Relaxed surfaces of CsNO3 (Pa-3)

Miller indices refer to the conventional cell with roughly a = 9.0 Å. A slab's termination, or an adsorbate's site, needn't be the most stable one. Unless it was free, the lattice is the bulk crystal's, which may come from another functional.

A (201) slab (24 Cs, 24 N and 72 O atoms), relaxed in PBEsol with the first 50 atoms held:
120
Lattice="8.9675 0 0 0 20.052 0 0 0 29.8945" pbc="T T F"
O 6.622 5.687 12.403
N 7.117 6.843 12.416
O 3.674 16.989 12.798
N 7.117 17.57 12.767
O 3.674 7.166 12.9
O 8.157 16.896 12.984
N 2.634 6.493 13.117
O 8.157 7.073 13.086
N 2.634 17.219 13.468
O 2.138 18.375 13.481
O 6.839 1.55 13.62
O 6.839 11.762 13.713
O 6.622 18.274 13.684
Cs 0 4.01 13.945
Cs 4.484 4.01 13.945
Cs 0 14.036 13.945
Cs 4.484 14.036 13.945
O 2.346 9.799 14.206
O 2.129 16.311 14.176
O 2.129 6.471 14.269
O 6.83 9.697 14.408
N 6.334 10.853 14.422
O 0.81 0.948 14.804
N 6.334 1.528 14.772
O 0.81 11.176 14.905
O 5.294 0.855 14.99
N 1.85 10.503 15.122
O 5.294 11.083 15.091
N 1.85 1.178 15.473
O 2.346 2.334 15.486
O 6.612 5.56 15.625
O 6.83 2.233 15.689
O 6.612 15.772 15.718
Cs 0 8.021 15.95
Cs 4.484 8.021 15.95
Cs 0 18.047 15.95
Cs 4.484 18.047 15.95
O 2.355 0.269 16.181
O 2.138 13.809 16.211
O 2.355 10.481 16.274
O 6.622 13.708 16.414
N 7.117 14.864 16.427
O 3.674 4.958 16.809
N 7.117 5.539 16.777
O 3.674 15.187 16.91
O 8.157 4.865 16.995
N 2.634 14.513 17.128
O 8.157 15.094 17.096
N 2.634 5.188 17.478
O 2.138 6.344 17.491
O 2.244 7.119 8.704
O 2.066 17.075 8.695
Cs 0.097 4.988 8.811
O 6.394 13.744 9.342
O 6.575 3.574 9.41
N 1.899 18.14 9.352
N 1.673 7.94 9.469
O 0.421 7.922 9.583
O 0.733 18.535 9.6
O 2.894 18.778 9.773
Cs 8.665 15.695 9.976
Cs 4.518 16.088 10.029
O 2.486 3.532 10.092
O 2.354 8.767 10.125
O 6.758 1.556 10.213
Cs 4.541 5.808 10.159
N 6.273 2.709 10.275
N 6.377 13.244 10.499
O 6.289 12.016 10.664
N 1.841 3.023 11.03
O 0.577 3.089 11.033
O 0.732 12.97 11.095
O 5.466 3.007 11.193
O 2.36 14.406 11.263
N 1.92 13.232 11.414
O 6.45 14.033 11.498
O 6.612 17.589 11.613
O 6.59 7.757 11.727
Cs 4.568 0.097 11.916
Cs 0.028 0.249 11.913
Cs 4.426 9.909 11.88
Cs 8.878 9.984 11.897
O 2.647 12.349 11.923
O 2.419 2.433 11.98
O 2.148 5.782 12.202
O 6.632 6.249 17.692
O 6.903 9.598 17.914
Cs 4.394 2.047 17.998
Cs 8.91 2.122 18.014
Cs 4.512 11.782 17.982
Cs 0.085 11.934 17.978
O 7.131 19.734 17.971
O 2.106 4.274 18.167
O 2.128 14.494 18.281
O 1.966 18.051 18.397
N 6.404 18.851 18.481
O 6.843 17.678 18.631
O 0.983 9.025 18.701
O 5.216 19.113 18.8
O 5.061 8.942 18.861
N 6.325 9.008 18.864
O 1.805 0.015 19.23
N 1.893 18.839 19.396
N 1.789 9.322 19.619
Cs 0.057 6.224 19.736
O 2.275 10.475 19.681
O 6.838 3.264 19.77
O 6.97 8.499 19.803
Cs 0.034 15.995 19.866
Cs 4.181 16.388 19.919
O 7.378 13.305 20.122
O 4.905 4.109 20.311
O 5.217 13.548 20.295
N 6.156 4.091 20.425
O 2.092 8.457 20.485
N 6.383 13.943 20.543
O 1.911 18.339 20.552
Cs 4.58 7.043 21.084
O 6.728 4.912 21.19
O 6.55 15.008 21.199

A (110) slab (24 Cs, 24 N and 72 O atoms), relaxed in PBEsol:
120
Lattice="8.9675 0 0 0 12.682 0 0 0 34.4176" pbc="T T F"
O 6.662 2.065 8.277
O 2.328 8.08 8.377
O 6.962 10.165 8.374
O 2.314 10.26 8.36
O 6.876 7.994 8.554
N 2.801 9.18 8.757
O 2.582 1.728 8.874
N 7.373 9.103 8.886
Cs 4.677 12.203 9.1
Cs 4.601 6.187 9.225
Cs 0.077 12.343 9.213
N 2.061 2.758 9.347
Cs 0.191 6.076 9.31
N 6.645 2.597 9.399
O 0.807 2.831 9.476
O 6.701 3.848 9.541
O 3.797 9.19 9.542
O 2.774 3.736 9.706
O 8.305 9.127 9.74
O 6.571 1.868 10.442
O 6.662 11.343 11.367
O 2.204 11.58 11.371
O 2.169 7.015 11.476
O 2.143 0.965 12.055
O 7.744 6.124 12.163
O 5.559 6.218 12.166
N 6.641 12.274 12.223
Cs 8.742 3.07 12.295
N 2.212 12.426 12.31
Cs 4.405 3.141 12.434
Cs 4.355 9.533 12.503
O 5.541 0.015 12.646
O 7.728 0.065 12.636
N 6.673 6.602 12.609
Cs 0 9.587 12.61
N 2.168 6.647 12.672
O 2.168 5.435 12.987
O 6.706 7.484 13.509
O 2.287 12.016 13.5
O 2.17 7.526 13.591
O 1.732 2.789 14.594
O 6.535 4.431 14.646
O 6.668 10.521 14.565
O 6.489 2.254 14.688
N 6.987 3.337 15.087
Cs 4.246 6.358 15.524
Cs 8.792 0.092 15.603
N 2.455 2.744 15.606
O 3.603 3.272 15.596
O 5.177 9.347 15.633
N 6.167 10.116 15.646
Cs 4.433 0.139 15.668
Cs 8.878 6.383 15.672
O 0.601 9.569 15.651
O 7.961 3.331 15.873
N 1.714 9.581 16.246
O 2.315 10.664 16.431
O 2.075 2.128 16.642
O 2.187 8.505 16.698
O 6.626 10.538 16.742
O 2.142 5.315 17.675
O 6.671 7.348 17.72
O 6.559 1.043 17.775
O 6.799 5.189 17.987
N 6.198 6.271 18.172
O 3.478 12.521 18.545
Cs 8.917 3.032 18.75
Cs 4.395 9.469 18.745
N 6.938 0.426 18.811
Cs 4.308 3.079 18.815
N 1.684 5.736 18.771
O 5.085 6.283 18.767
O 0.693 6.505 18.785
O 8.087 12.58 18.822
Cs 8.73 9.494 18.893
N 2.504 12.515 19.33
O 2.006 0.917 19.73
O 6.215 0.382 19.824
O 2.052 11.422 19.772
O 2.184 5.331 19.852
O 6.654 8.326 20.827
O 6.771 3.837 20.918
O 2.223 8.368 20.908
O 6.652 10.417 21.43
N 6.652 9.205 21.745
O 3.244 3.106 21.782
O 1.057 3.155 21.772
Cs 4.483 6.266 21.807
N 2.189 9.251 21.808
Cs 8.839 6.32 21.915
Cs 8.889 0.03 21.984
Cs 4.258 0.101 22.123
N 6.696 3.426 22.108
N 2.157 3.579 22.194
O 1.075 9.634 22.252
O 3.26 9.728 22.254
O 6.627 2.205 22.362
O 6.652 8.837 22.942
O 6.688 4.272 23.047
O 2.179 4.51 23.05
O 2.087 1.302 23.976
O 3.821 6.726 24.678
O 7.257 12.116 24.712
O 5.29 0.339 24.941
O 8.281 6.663 24.876
O 2.217 12.005 24.877
N 2.161 0.573 25.018
N 6.545 0.413 25.071
Cs 4.675 9.777 25.108
Cs 4.561 3.51 25.205
Cs 0.117 9.666 25.192
Cs 0.193 3.65 25.318
O 7.066 1.442 25.544
N 2.89 6.75 25.531
N 7.284 6.673 25.661
O 2.392 7.858 25.864
O 2.478 5.688 26.043
O 6.812 7.772 26.041
O 2.178 1.106 26.141
O 6.798 5.592 26.058
